Relaxed structures from a DFT study of these cases:
- HfCl4 adsorbed on a full inhibitor layer of trimethoxy(propyl)silane (bound by Si(nPr)(OMe)3 → SiC5H13O2* + CH3O*; 1.3 per nm²) on bare C54-TiSi2(001)
- the reaction HfCl4 → HfCl3* + Cl* at a full inhibitor layer of trimethoxy(propyl)silane (bound by Si(nPr)(OMe)3 → SiC5H13O2* + CH3O*; 1.3 per nm²) on bare C54-TiSi2(001)
- HfCl4 adsorbed on a full inhibitor layer of trimethoxy(propyl)silane (bound by Si(nPr)(OMe)3 → SiC5H13O2* + CH3O*; 1.3 per nm²), less one molecule per cell, on bare C54-TiSi2(001)

They can include metastable forms and reference structures, such as a clean host or a free molecule. Learned potentials proposed many of the starting structures, and made any amorphous part.

A slab (C12Cl4H32HfO6Si66Ti32), relaxed in r2SCAN+rVV10 with the first 48 atoms held:
153
Lattice="12.5473 0 0 -1.763 12.492 0 0 0 27.5" pbc="T T F"
Si 4.962 0.254 6
Ti 2.242 0.781 6
Si 12.07 1.307 6
Si 9.447 1.816 6
Ti 6.727 2.342 6
Si 4.008 2.869 6
Si 1.384 3.377 6
Ti 11.212 3.904 6
Si 8.493 4.43 6
Si 5.869 4.939 6
Ti 3.15 5.465 6
Si 0.43 5.992 6
Si 10.354 6.5 6
Ti 7.634 7.027 6
Si 4.915 7.553 6
Si 2.292 8.062 6
Ti -0.428 8.588 6
Si 9.4 9.115 6
Si 6.776 9.623 6
Ti 4.057 10.15 6
Si 1.338 10.676 6
Si -1.286 11.184 6
Ti 8.542 11.711 6
Si 5.822 12.238 6
Ti 0 0 8.127
Si 9.828 0.527 8.127
Si 7.204 1.035 8.127
Ti 4.485 1.562 8.127
Si 1.765 2.088 8.127
Si 11.689 2.596 8.127
Ti 8.97 3.123 8.127
Si 6.25 3.65 8.127
Si 3.627 4.158 8.127
Ti 0.907 4.684 8.127
Si 10.735 5.211 8.127
Si 8.112 5.719 8.127
Ti 5.392 6.246 8.127
Si 2.673 6.773 8.127
Si 0.049 7.281 8.127
Ti 9.877 7.808 8.127
Si 7.158 8.334 8.127
Si 4.534 8.842 8.127
Ti 1.815 9.369 8.127
Si -0.905 9.896 8.127
Si 9.019 10.404 8.127
Ti 6.299 10.931 8.127
Si 3.58 11.457 8.127
Si 0.956 11.965 8.127
Ti 6.268 0.004 10.232
Si 9.841 4.249 10.221
Si 0.923 8.298 10.244
Ti 8.097 9.386 10.241
Si 9.873 11.419 10.248
Si 3.553 0.526 10.325
Si 0.945 1.069 10.286
Ti 10.763 1.546 10.348
Si 8.059 2.078 10.268
Si 5.422 2.564 10.305
Ti 2.723 3.123 10.253
Si -0.027 3.662 10.305
Ti 7.155 4.703 10.28
Si 4.479 5.19 10.296
Si 1.866 5.684 10.305
Ti -0.869 6.244 10.255
Si 8.926 6.789 10.313
Si 6.326 7.323 10.282
Ti 3.611 7.779 10.346
Si 10.809 8.804 10.262
Si 5.351 9.936 10.31
Si 2.736 10.421 10.284
Ti 0.009 10.939 10.301
Si 7.231 11.961 10.311
Si 10.273 3.116 12.223
Si 7.667 3.289 12.317
Si 6.583 6.091 12.343
Si 0.509 9.457 12.298
Si 5.809 1.247 12.392
Si 3.104 1.834 12.412
Si 2.219 4.362 12.444
Si -0.364 4.957 12.402
Ti 1.324 7.007 12.423
Si 11.125 7.555 12.357
Si 8.528 8.118 12.409
Si 3.088 9.208 12.358
Ti 10.379 10.104 12.379
Si 7.67 10.672 12.398
Si 5.029 11.297 12.412
Si -0.553 12.358 12.354
Si 11.193 0.027 12.469
Ti 8.552 0.851 12.525
Ti 0.402 2.376 12.526
Ti 4.965 3.855 12.493
Ti 5.886 8.687 12.496
Ti 9.366 5.481 12.607
Si 4.026 6.427 12.599
Ti 2.24 11.702 12.634
O 9.393 5.496 14.449
O 2.073 11.76 14.447
H 1.285 7.905 14.549
H 9.794 10.42 14.525
Si 10.955 0.824 14.596
O 9.31 1.257 14.604
O 12.029 2.153 14.562
O 5.536 8.637 14.579
Si 4.371 7.405 14.686
H -1.118 9.759 14.941
Cl 4.923 3.528 15.054
H 7.18 7.078 15.117
H 8.781 3.123 15.347
H 0.275 3.89 15.318
H 7.072 5.33 15.326
C 10.53 10.243 15.333
H 1.595 6.376 15.42
H 11.12 5.805 15.514
C 1.603 7.468 15.518
H 6.881 9.887 15.483
H 5.185 10.432 15.549
H -0.943 12.102 15.477
H 3.146 0.855 15.555
H 7.572 1.831 15.554
C 8.635 2.067 15.59
C 10.033 5.948 15.593
C 5.848 9.568 15.629
C 2.062 12.485 15.633
C -0.117 2.946 15.696
H 9.85 7.023 15.741
C 6.778 6.29 15.751
O 5.32 6.381 15.791
C 3.006 7.99 15.835
H 2.987 9.087 15.774
H 4.827 0.381 15.859
H 10.031 9.532 15.997
C 10.839 11.557 16.042
C 9.575 12.425 16.202
H 0.664 2.425 16.252
H 11.573 3.144 16.344
H -0.424 7.614 16.297
H 9.679 5.411 16.484
H 8.724 11.801 16.499
H 1.732 11.853 16.467
H 9.027 1.84 16.585
C 0.591 7.909 16.566
H 5.73 9.081 16.6
H 0.61 8.997 16.675
H 7.144 6.419 16.775
H 3.267 7.749 16.873
H 11.472 0.668 17.003
H -1.27 11.341 17.021
Hf 4.779 4.842 17.133
Cl 2.516 4.438 17.471
H 0.833 7.47 17.536
Cl 6.17 3.277 18.173
Cl 5.063 6.505 18.804

A slab (C12Cl4H32HfO6Si66Ti32), relaxed in r2SCAN+rVV10 with the first 48 atoms held:
153
Lattice="12.5473 0 0 -1.763 12.492 0 0 0 27.5" pbc="T T F"
Si 4.962 0.254 6
Ti 2.242 0.781 6
Si 12.07 1.307 6
Si 9.447 1.816 6
Ti 6.727 2.342 6
Si 4.008 2.869 6
Si 1.384 3.377 6
Ti 11.212 3.904 6
Si 8.493 4.43 6
Si 5.869 4.939 6
Ti 3.15 5.465 6
Si 0.43 5.992 6
Si 10.354 6.5 6
Ti 7.634 7.027 6
Si 4.915 7.553 6
Si 2.292 8.062 6
Ti -0.428 8.588 6
Si 9.4 9.115 6
Si 6.776 9.623 6
Ti 4.057 10.15 6
Si 1.338 10.676 6
Si -1.286 11.184 6
Ti 8.542 11.711 6
Si 5.822 12.238 6
Ti 0 0 8.127
Si 9.828 0.527 8.127
Si 7.204 1.035 8.127
Ti 4.485 1.562 8.127
Si 1.765 2.088 8.127
Si 11.689 2.596 8.127
Ti 8.97 3.123 8.127
Si 6.25 3.65 8.127
Si 3.627 4.158 8.127
Ti 0.907 4.684 8.127
Si 10.735 5.211 8.127
Si 8.112 5.719 8.127
Ti 5.392 6.246 8.127
Si 2.673 6.773 8.127
Si 0.049 7.281 8.127
Ti 9.877 7.808 8.127
Si 7.158 8.334 8.127
Si 4.534 8.842 8.127
Ti 1.815 9.369 8.127
Si -0.905 9.896 8.127
Si 9.019 10.404 8.127
Ti 6.299 10.931 8.127
Si 3.58 11.457 8.127
Si 0.956 11.965 8.127
Ti 6.267 0.004 10.228
Ti 2.721 3.125 10.25
Si 9.839 4.249 10.222
Ti -0.869 6.242 10.244
Si 0.923 8.296 10.242
Ti 8.1 9.384 10.24
Si 9.876 11.414 10.247
Si 3.549 0.535 10.329
Si 0.944 1.072 10.288
Ti 10.766 1.542 10.346
Si 8.065 2.069 10.26
Si 5.42 2.566 10.305
Si -0.03 3.666 10.311
Ti 7.15 4.705 10.294
Si 4.475 5.195 10.294
Si 1.866 5.68 10.309
Si 8.924 6.789 10.316
Si 6.319 7.335 10.279
Ti 3.606 7.783 10.338
Si 10.812 8.794 10.267
Si 5.352 9.933 10.31
Si 2.735 10.424 10.285
Ti 0.01 10.938 10.307
Si 7.235 11.956 10.31
Si 10.266 3.11 12.222
Si 7.675 3.259 12.306
Si 6.565 6.126 12.341
Si 0.524 9.451 12.301
Si 5.825 1.249 12.39
Si 3.107 1.86 12.425
Si -0.384 4.982 12.406
Ti 1.321 7.004 12.42
Si 11.132 7.519 12.369
Si 8.537 8.117 12.408
Si 3.096 9.208 12.359
Ti 10.392 10.097 12.377
Si 7.682 10.668 12.397
Si 5.031 11.301 12.402
Si -0.537 12.373 12.36
Si 11.216 0.024 12.47
Ti 8.558 0.837 12.521
Ti 0.386 2.382 12.534
Ti 4.969 3.864 12.488
Si 2.227 4.332 12.459
Ti 5.875 8.695 12.507
Ti 9.354 5.478 12.608
Si 4.014 6.451 12.597
Ti 2.247 11.716 12.632
O 2.091 11.767 14.447
O 9.3 5.518 14.46
H 9.81 10.417 14.523
Si 10.962 0.824 14.594
O 9.311 1.234 14.597
O 12.008 2.176 14.568
O 5.546 8.672 14.606
Si 4.293 7.519 14.656
H 1.142 7.813 14.651
H -1.095 9.765 14.926
Cl 5.186 3.523 15.015
H 7.077 6.504 14.975
H 8.628 3.047 15.349
H 11.061 3.891 15.256
C 10.555 10.247 15.325
H 0.287 3.851 15.433
H 5.039 10.536 15.364
H 3.215 0.902 15.531
C 11.92 3.267 15.51
C 9.804 6.22 15.548
H 10.898 6.297 15.488
H 6.757 10.074 15.472
H -0.926 12.115 15.458
C 3.848 0.009 15.629
H 7.565 1.643 15.616
C 8.599 1.984 15.605
H 1.664 6.428 15.631
H 9.407 7.246 15.574
C 1.58 7.521 15.626
H 2.835 9.266 15.559
C 5.731 9.718 15.575
O 5.146 6.415 15.787
C 2.947 8.194 15.772
H 4.862 0.345 15.881
C 6.587 6.481 15.948
H 10.068 9.535 15.996
C 10.864 11.564 16.027
C 9.599 12.429 16.199
H 11.826 2.874 16.525
H 6.934 5.562 16.452
H 9.545 5.721 16.493
H 8.755 11.806 16.515
H 1.703 11.89 16.457
H 9.055 1.812 16.583
H 6.849 7.337 16.568
H -0.379 7.56 16.585
H 5.557 9.326 16.58
C 0.621 7.973 16.72
H 0.542 9.063 16.727
H 3.286 8.109 16.812
H 11.511 0.678 16.993
H -1.236 11.353 17.003
Hf 4.691 4.799 17.063
Cl 2.48 4.106 17.196
H 0.992 7.658 17.698
Cl 6.118 3.353 18.23
Cl 4.646 6.446 18.773

A slab (C12H32O6Si66Ti32), relaxed in r2SCAN+rVV10 with the first 48 atoms held:
148
Lattice="12.5473 0 0 -1.763 12.492 0 0 0 25" pbc="T T F"
Si 4.962 0.254 6
Ti 2.242 0.781 6
Si 12.07 1.307 6
Si 9.447 1.816 6
Ti 6.727 2.342 6
Si 4.008 2.869 6
Si 1.384 3.377 6
Ti 11.212 3.904 6
Si 8.493 4.43 6
Si 5.869 4.939 6
Ti 3.15 5.465 6
Si 0.43 5.992 6
Si 10.354 6.5 6
Ti 7.634 7.027 6
Si 4.915 7.553 6
Si 2.292 8.062 6
Ti -0.428 8.588 6
Si 9.4 9.115 6
Si 6.776 9.623 6
Ti 4.057 10.15 6
Si 1.338 10.676 6
Si -1.286 11.184 6
Ti 8.542 11.711 6
Si 5.822 12.238 6
Ti 0 0 8.127
Si 9.828 0.527 8.127
Si 7.204 1.035 8.127
Ti 4.485 1.562 8.127
Si 1.765 2.088 8.127
Si 11.689 2.596 8.127
Ti 8.97 3.123 8.127
Si 6.25 3.65 8.127
Si 3.627 4.158 8.127
Ti 0.907 4.684 8.127
Si 10.735 5.211 8.127
Si 8.112 5.719 8.127
Ti 5.392 6.246 8.127
Si 2.673 6.773 8.127
Si 0.049 7.281 8.127
Ti 9.877 7.808 8.127
Si 7.158 8.334 8.127
Si 4.534 8.842 8.127
Ti 1.815 9.369 8.127
Si -0.905 9.896 8.127
Si 9.019 10.404 8.127
Ti 6.299 10.931 8.127
Si 3.58 11.457 8.127
Si 0.956 11.965 8.127
Ti 2.721 3.129 10.249
Si 9.846 4.242 10.223
Ti -0.867 6.245 10.234
Si 0.925 8.302 10.242
Ti 8.109 9.379 10.234
Ti 6.274 -0.001 10.251
Si 3.544 0.547 10.336
Si 0.942 1.083 10.288
Si 8.077 2.056 10.26
Si 5.429 2.547 10.289
Si -0.029 3.67 10.314
Ti 7.155 4.698 10.293
Si 4.479 5.195 10.273
Si 1.857 5.676 10.296
Si 8.932 6.793 10.326
Si 6.316 7.342 10.273
Si 10.817 8.79 10.274
Si 5.36 9.927 10.319
Si 2.725 10.442 10.268
Ti 0.011 10.942 10.314
Si 9.881 11.411 10.25
Si 7.243 11.941 10.32
Ti 10.766 1.537 10.352
Ti 3.604 7.785 10.358
Si 10.258 3.105 12.229
Si 7.675 3.24 12.303
Si 6.594 6.136 12.312
Si 3.101 9.27 12.327
Si 0.529 9.448 12.304
Si 5.801 1.269 12.406
Ti 4.996 3.878 12.389
Si -0.402 4.997 12.4
Ti 1.33 7.004 12.409
Si 11.131 7.494 12.377
Si 8.524 8.14 12.417
Ti 10.396 10.094 12.383
Si 7.685 10.617 12.42
Si 5.05 11.268 12.436
Si -0.539 12.391 12.361
Si 11.22 0.021 12.476
Ti 8.564 0.823 12.525
Si 3.114 1.922 12.459
Ti 0.399 2.401 12.53
Si 2.279 4.352 12.461
Ti 5.867 8.649 12.532
Ti 9.349 5.478 12.613
Si 3.965 6.328 12.565
Ti 2.235 11.723 12.626
O 9.13 5.52 14.444
O 2.082 11.803 14.444
H 1.191 7.745 14.454
H 9.827 10.415 14.536
Si 10.98 0.839 14.594
O 9.326 1.244 14.608
O 12.015 2.201 14.579
O 5.485 8.278 14.6
Si 4.277 7.061 14.748
H 4.715 4.061 14.754
H 6.392 4.727 14.914
H -1.068 9.783 14.925
H 1.616 6.141 15.132
H 11.261 4.023 15.24
H 8.75 3.115 15.303
C 10.58 10.254 15.332
C 5.416 4.632 15.401
C 1.529 7.21 15.368
C 11.997 3.272 15.542
C 8.875 6.329 15.545
H 7.833 6.681 15.541
H 9.526 7.215 15.539
H 6.856 9.49 15.526
H -0.908 12.125 15.454
C 3.897 0.067 15.605
H 3.198 0.915 15.55
H 7.601 1.779 15.589
C 8.654 2.062 15.584
H 0.442 3.722 15.561
H 2.843 8.899 15.647
C 5.826 9.165 15.678
H 5.162 10.033 15.661
H 4.907 0.475 15.756
O 4.867 5.882 15.754
C 2.884 7.81 15.764
H -0.53 7.03 16.025
H 10.105 9.538 16.007
C 10.884 11.576 16.029
C 9.616 12.439 16.199
H 5.528 4.037 16.311
C 0.424 7.411 16.396
H 11.754 2.879 16.533
H 9.049 5.778 16.479
H 8.77 11.811 16.501
H 1.871 11.946 16.477
H 9.086 1.886 16.573
H 0.303 8.472 16.628
H 5.738 8.637 16.63
H 3.086 7.6 16.822
H 11.521 0.681 17.001
H -1.213 11.369 17.004
H 0.669 6.892 17.326

A slab (C12H32O6Si66Ti32), relaxed in r2SCAN+rVV10 with the first 48 atoms held:
148
Lattice="12.5473 0 0 -1.763 12.492 0 0 0 25" pbc="T T F"
Si 4.962 0.254 6
Ti 2.242 0.781 6
Si 12.07 1.307 6
Si 9.447 1.816 6
Ti 6.727 2.342 6
Si 4.008 2.869 6
Si 1.384 3.377 6
Ti 11.212 3.904 6
Si 8.493 4.43 6
Si 5.869 4.939 6
Ti 3.15 5.465 6
Si 0.43 5.992 6
Si 10.354 6.5 6
Ti 7.634 7.027 6
Si 4.915 7.553 6
Si 2.292 8.062 6
Ti -0.428 8.588 6
Si 9.4 9.115 6
Si 6.776 9.623 6
Ti 4.057 10.15 6
Si 1.338 10.676 6
Si -1.286 11.184 6
Ti 8.542 11.711 6
Si 5.822 12.238 6
Ti 0 0 8.127
Si 9.828 0.527 8.127
Si 7.204 1.035 8.127
Ti 4.485 1.562 8.127
Si 1.765 2.088 8.127
Si 11.689 2.596 8.127
Ti 8.97 3.123 8.127
Si 6.25 3.65 8.127
Si 3.627 4.158 8.127
Ti 0.907 4.684 8.127
Si 10.735 5.211 8.127
Si 8.112 5.719 8.127
Ti 5.392 6.246 8.127
Si 2.673 6.773 8.127
Si 0.049 7.281 8.127
Ti 9.877 7.808 8.127
Si 7.158 8.334 8.127
Si 4.534 8.842 8.127
Ti 1.815 9.369 8.127
Si -0.905 9.896 8.127
Si 9.019 10.404 8.127
Ti 6.299 10.931 8.127
Si 3.58 11.457 8.127
Si 0.956 11.965 8.127
Ti 2.72 3.126 10.249
Si 9.845 4.243 10.224
Ti -0.863 6.243 10.25
Si 0.922 8.317 10.247
Ti 8.11 9.377 10.235
Si 9.876 11.422 10.243
Si 3.543 0.545 10.332
Si 0.951 1.068 10.299
Si 8.075 2.064 10.263
Si 5.427 2.56 10.277
Si -0.026 3.657 10.307
Ti 7.158 4.699 10.288
Si 4.478 5.197 10.275
Si 1.857 5.675 10.294
Si 8.929 6.795 10.327
Si 6.32 7.336 10.28
Si 10.818 8.798 10.252
Si 5.363 9.916 10.316
Si 2.727 10.44 10.269
Ti 0.011 10.944 10.302
Si 7.241 11.937 10.323
Ti 4.515 12.489 10.268
Ti 10.761 1.535 10.358
Ti 3.599 7.784 10.357
Si 10.269 3.112 12.232
Si 7.684 3.257 12.308
Si 6.599 6.115 12.318
Si 3.098 9.265 12.328
Si 0.525 9.481 12.32
Ti 10.391 10.09 12.346
Si 5.78 1.325 12.377
Ti 4.986 3.879 12.394
Si -0.36 4.954 12.392
Ti 1.321 7.011 12.395
Si 11.109 7.542 12.352
Si 8.519 8.159 12.431
Si 7.708 10.604 12.433
Si 5.097 11.22 12.425
Si -0.543 12.345 12.384
Si 11.222 0.008 12.493
Ti 8.568 0.828 12.517
Si 3.105 1.917 12.458
Ti 0.407 2.389 12.534
Si 2.285 4.35 12.465
Ti 5.868 8.639 12.539
Ti 9.361 5.487 12.613
Si 3.947 6.33 12.563
Ti 2.256 11.728 12.622
O 9.186 5.572 14.445
H 1.228 7.745 14.404
O 2.184 11.834 14.433
Si 10.997 0.851 14.6
O 9.335 1.241 14.601
O 12.024 2.215 14.57
O 5.472 8.241 14.598
H 4.66 4.05 14.746
Si 4.246 7.048 14.753
H 6.342 4.696 14.936
H 8.774 3.113 15.307
H 11.343 4.046 15.274
H 1.518 6.196 15.259
C 5.357 4.608 15.408
C 1.494 7.285 15.38
H 3.516 1.032 15.511
C 8.895 6.369 15.546
H 9.41 7.339 15.48
H 8.864 10.574 15.468
C 3.942 0.026 15.637
H 7.605 1.791 15.567
C 8.662 2.059 15.575
C 12.05 3.262 15.559
H 0.512 3.672 15.587
H 7.815 6.57 15.608
H 2.868 8.924 15.639
H 6.974 9.21 15.601
C 5.9 9.056 15.7
H 5.386 10.02 15.661
O 4.816 5.861 15.761
C 2.87 7.835 15.767
H 4.965 0.134 16.024
H -0.591 7.29 15.972
H 10.665 12.225 16.193
C 9.594 12.465 16.212
H 5.449 4.005 16.315
C 0.367 7.681 16.323
H 0.288 8.77 16.384
C 8.769 11.185 16.375
H 7.707 11.445 16.44
H 1.584 11.976 16.384
H 11.793 2.853 16.539
H 9.207 5.873 16.475
H 9.08 1.869 16.568
H 5.684 8.548 16.643
H 3.064 7.629 16.827
H 11.211 0.631 17.079
H 0.553 7.298 17.329
H 10.223 10.046 17.505
C 9.18 10.361 17.588
H 8.568 9.46 17.685
H 9.079 10.937 18.511

A slab (C12Cl4H32HfO6Si66Ti32), relaxed in r2SCAN+rVV10 with the first 48 atoms held:
153
Lattice="12.5473 0 0 -1.763 12.492 0 0 0 27.5" pbc="T T F"
Si 4.962 0.254 6
Ti 2.242 0.781 6
Si 12.07 1.307 6
Si 9.447 1.816 6
Ti 6.727 2.342 6
Si 4.008 2.869 6
Si 1.384 3.377 6
Ti 11.212 3.904 6
Si 8.493 4.43 6
Si 5.869 4.939 6
Ti 3.15 5.465 6
Si 0.43 5.992 6
Si 10.354 6.5 6
Ti 7.634 7.027 6
Si 4.915 7.553 6
Si 2.292 8.062 6
Ti -0.428 8.588 6
Si 9.4 9.115 6
Si 6.776 9.623 6
Ti 4.057 10.15 6
Si 1.338 10.676 6
Si -1.286 11.184 6
Ti 8.542 11.711 6
Si 5.822 12.238 6
Ti 0 0 8.127
Si 9.828 0.527 8.127
Si 7.204 1.035 8.127
Ti 4.485 1.562 8.127
Si 1.765 2.088 8.127
Si 11.689 2.596 8.127
Ti 8.97 3.123 8.127
Si 6.25 3.65 8.127
Si 3.627 4.158 8.127
Ti 0.907 4.684 8.127
Si 10.735 5.211 8.127
Si 8.112 5.719 8.127
Ti 5.392 6.246 8.127
Si 2.673 6.773 8.127
Si 0.049 7.281 8.127
Ti 9.877 7.808 8.127
Si 7.158 8.334 8.127
Si 4.534 8.842 8.127
Ti 1.815 9.369 8.127
Si -0.905 9.896 8.127
Si 9.019 10.404 8.127
Ti 6.299 10.931 8.127
Si 3.58 11.457 8.127
Si 0.956 11.965 8.127
Si 1.822 5.747 10.243
Si 0.914 8.318 10.23
Ti 8.084 9.384 10.227
Si 2.735 10.412 10.244
Ti 4.529 12.473 10.24
Si 3.575 0.497 10.294
Si 0.896 1.082 10.272
Si 8.079 2.081 10.269
Si 5.432 2.599 10.252
Ti 2.713 3.131 10.316
Si -0.016 3.661 10.297
Si 9.87 4.189 10.26
Ti 7.188 4.7 10.282
Si 4.5 5.198 10.31
Ti 11.659 6.258 10.293
Si 8.925 6.813 10.321
Si 6.339 7.303 10.281
Si 10.779 8.867 10.274
Si 5.374 9.878 10.274
Ti 0.003 10.924 10.262
Si 9.82 11.447 10.29
Si 7.232 11.943 10.303
Ti 10.754 1.552 10.39
Ti 3.617 7.779 10.354
Si 5.773 1.346 12.279
Si 7.723 3.286 12.339
Si 2.257 4.634 12.303
Si 6.617 6.067 12.349
Si 11.115 7.666 12.348
Si 3.065 9.243 12.302
Si 0.497 9.481 12.256
Si 5.028 11.106 12.325
Si -0.52 12.326 12.268
Si 3.219 1.708 12.392
Si 10.312 3.083 12.381
Si -0.33 4.879 12.387
Ti 1.315 7.042 12.42
Si 8.5 8.193 12.425
Si 7.687 10.644 12.405
Ti 8.43 0.751 12.482
Ti 0.553 2.368 12.463
Ti 4.986 3.841 12.519
Ti 5.863 8.626 12.501
Ti 10.344 10.164 12.492
Ti 2.265 11.704 12.491
Ti 9.393 5.524 12.592
Si 4.063 6.384 12.62
Si 11.095 0.162 12.653
O 9.295 5.786 14.381
H 1.468 8.087 14.499
O 5.213 8.528 14.53
O 2.15 11.804 14.503
Hf 2.216 0.478 14.601
O 8.58 0.676 14.586
H 1.464 6.281 14.634
Si 10.279 0.894 14.787
O 10.396 2.553 14.793
Cl 4.526 3.484 14.796
Cl -0.993 10.844 14.825
Cl 0.884 2.559 14.915
Si 4.395 7.046 14.855
H 3.541 10.389 15.03
H 6.641 0.889 15.242
C 1.519 7.232 15.201
H 7.613 2.371 15.322
H 9.412 7.593 15.346
H 6.043 10.26 15.255
H 11.031 4.38 15.437
C 7.626 1.29 15.478
C 9.047 6.568 15.505
H -0.623 7.263 15.538
C 2.785 11.015 15.505
C 5.877 9.236 15.594
H 7.97 6.607 15.705
H 8.861 10.064 15.684
O 5.564 6.348 15.767
H 6.827 8.755 15.81
C 10.578 3.482 15.856
C 2.863 7.277 15.935
H 2.038 10.392 16.004
C 0.303 7.306 16.116
H 3.242 11.67 16.25
H 9.608 3.743 16.287
H 9.56 6.152 16.381
C 10.667 0.318 16.536
H 7.89 1.055 16.511
H 2.934 8.202 16.521
H 5.247 9.238 16.488
H 11.238 3.074 16.622
H 11.753 0.237 16.655
H 2.881 6.461 16.668
H 0.302 8.24 16.682
H 0.308 6.474 16.825
C 8.884 10.251 16.761
H 7.161 11.541 16.804
Cl 2.468 0.465 17.03
C 5.493 5.651 16.995
H 10.378 1.186 17.143
H 4.588 5.046 17.075
H 6.35 4.978 17.054
H 9.931 10.257 17.069
C 8.211 11.568 17.115
H 8.39 9.416 17.262
H 5.535 6.358 17.83
H 8.195 11.668 18.205

A slab (C12Cl4H32HfO6Si66Ti32), relaxed in r2SCAN+rVV10 with the first 48 atoms held:
153
Lattice="12.5473 0 0 -1.763 12.492 0 0 0 27.5" pbc="T T F"
Si 4.962 0.254 6
Ti 2.242 0.781 6
Si 12.07 1.307 6
Si 9.447 1.816 6
Ti 6.727 2.342 6
Si 4.008 2.869 6
Si 1.384 3.377 6
Ti 11.212 3.904 6
Si 8.493 4.43 6
Si 5.869 4.939 6
Ti 3.15 5.465 6
Si 0.43 5.992 6
Si 10.354 6.5 6
Ti 7.634 7.027 6
Si 4.915 7.553 6
Si 2.292 8.062 6
Ti -0.428 8.588 6
Si 9.4 9.115 6
Si 6.776 9.623 6
Ti 4.057 10.15 6
Si 1.338 10.676 6
Si -1.286 11.184 6
Ti 8.542 11.711 6
Si 5.822 12.238 6
Ti 0 0 8.127
Si 9.828 0.527 8.127
Si 7.204 1.035 8.127
Ti 4.485 1.562 8.127
Si 1.765 2.088 8.127
Si 11.689 2.596 8.127
Ti 8.97 3.123 8.127
Si 6.25 3.65 8.127
Si 3.627 4.158 8.127
Ti 0.907 4.684 8.127
Si 10.735 5.211 8.127
Si 8.112 5.719 8.127
Ti 5.392 6.246 8.127
Si 2.673 6.773 8.127
Si 0.049 7.281 8.127
Ti 9.877 7.808 8.127
Si 7.158 8.334 8.127
Si 4.534 8.842 8.127
Ti 1.815 9.369 8.127
Si -0.905 9.896 8.127
Si 9.019 10.404 8.127
Ti 6.299 10.931 8.127
Si 3.58 11.457 8.127
Si 0.956 11.965 8.127
Si 1.82 5.748 10.242
Si 0.911 8.32 10.231
Ti 8.083 9.386 10.233
Si 2.738 10.411 10.245
Ti 4.528 12.474 10.239
Si 3.575 0.492 10.295
Si 0.897 1.08 10.273
Si 8.079 2.082 10.272
Si 5.434 2.593 10.257
Ti 2.713 3.128 10.321
Si -0.014 3.657 10.295
Si 9.868 4.194 10.257
Ti 7.185 4.701 10.277
Si 4.5 5.197 10.309
Ti 11.66 6.258 10.294
Si 8.928 6.811 10.325
Si 6.341 7.302 10.285
Si 10.778 8.871 10.276
Si 5.372 9.884 10.278
Ti 0.005 10.918 10.253
Si 9.819 11.449 10.295
Si 7.232 11.949 10.306
Ti 10.756 1.551 10.359
Ti 3.618 7.78 10.358
Si 5.767 1.329 12.288
Si 10.299 3.062 12.345
Si 7.706 3.298 12.34
Si 2.258 4.638 12.302
Si 11.116 7.672 12.347
Si 3.07 9.246 12.307
Si 0.499 9.486 12.255
Si 5.031 11.118 12.333
Si -0.503 12.308 12.26
Si 3.208 1.695 12.398
Si -0.333 4.871 12.382
Si 6.628 6.061 12.354
Ti 1.313 7.044 12.421
Si 8.505 8.184 12.428
Si 7.686 10.657 12.407
Ti 8.437 0.773 12.497
Ti 0.54 2.356 12.466
Ti 4.985 3.84 12.515
Ti 5.865 8.627 12.504
Ti 10.338 10.169 12.51
Ti 2.257 11.698 12.493
Si 11.093 0.226 12.637
Ti 9.408 5.519 12.604
Si 4.07 6.382 12.622
O 9.34 5.759 14.398
H 1.479 8.058 14.489
O 5.223 8.51 14.533
O 2.132 11.787 14.518
Hf 2.181 0.423 14.608
O 8.572 0.726 14.59
H 1.468 6.253 14.635
Si 10.274 0.962 14.777
Cl 4.485 3.502 14.788
Cl -1.082 10.794 14.834
Cl 0.869 2.523 14.913
Si 4.408 7.028 14.861
O 10.349 2.599 14.952
H 6.638 1.094 15.2
C 1.525 7.205 15.197
H 2.954 10.045 15.233
H 6.016 10.261 15.236
H 7.762 2.443 15.447
H 9.395 7.578 15.351
H 3.978 11.484 15.379
C 7.651 1.358 15.503
C 9.065 6.541 15.518
H -0.617 7.232 15.529
C 2.953 11.114 15.464
C 5.872 9.241 15.589
H 8.681 10.623 15.645
H 11.103 4.325 15.732
H 7.988 6.546 15.716
O 5.582 6.348 15.777
H 6.838 8.786 15.812
C 2.868 7.248 15.934
C 10.614 3.415 16.082
C 0.308 7.293 16.107
C 10.745 0.144 16.39
H 9.592 6.15 16.396
H 11.836 0.18 16.486
H 7.849 1.002 16.516
H 2.933 8.165 16.532
H 5.244 9.238 16.484
H 2.569 11.289 16.47
H 9.672 3.685 16.568
C 8.484 11.198 16.557
H 2.885 6.424 16.659
H 0.301 8.239 16.653
H 7.396 11.215 16.676
H 11.268 2.909 16.794
H 0.315 6.477 16.834
H 6.307 4.814 16.912
Cl 2.361 0.387 17.045
C 5.543 5.591 16.971
H 4.581 5.1 17.124
H 10.358 0.766 17.208
H 10.206 10.445 17.623
C 9.122 10.495 17.747
H 5.759 6.244 17.822
H 8.746 9.474 17.858
H 8.918 11.032 18.677
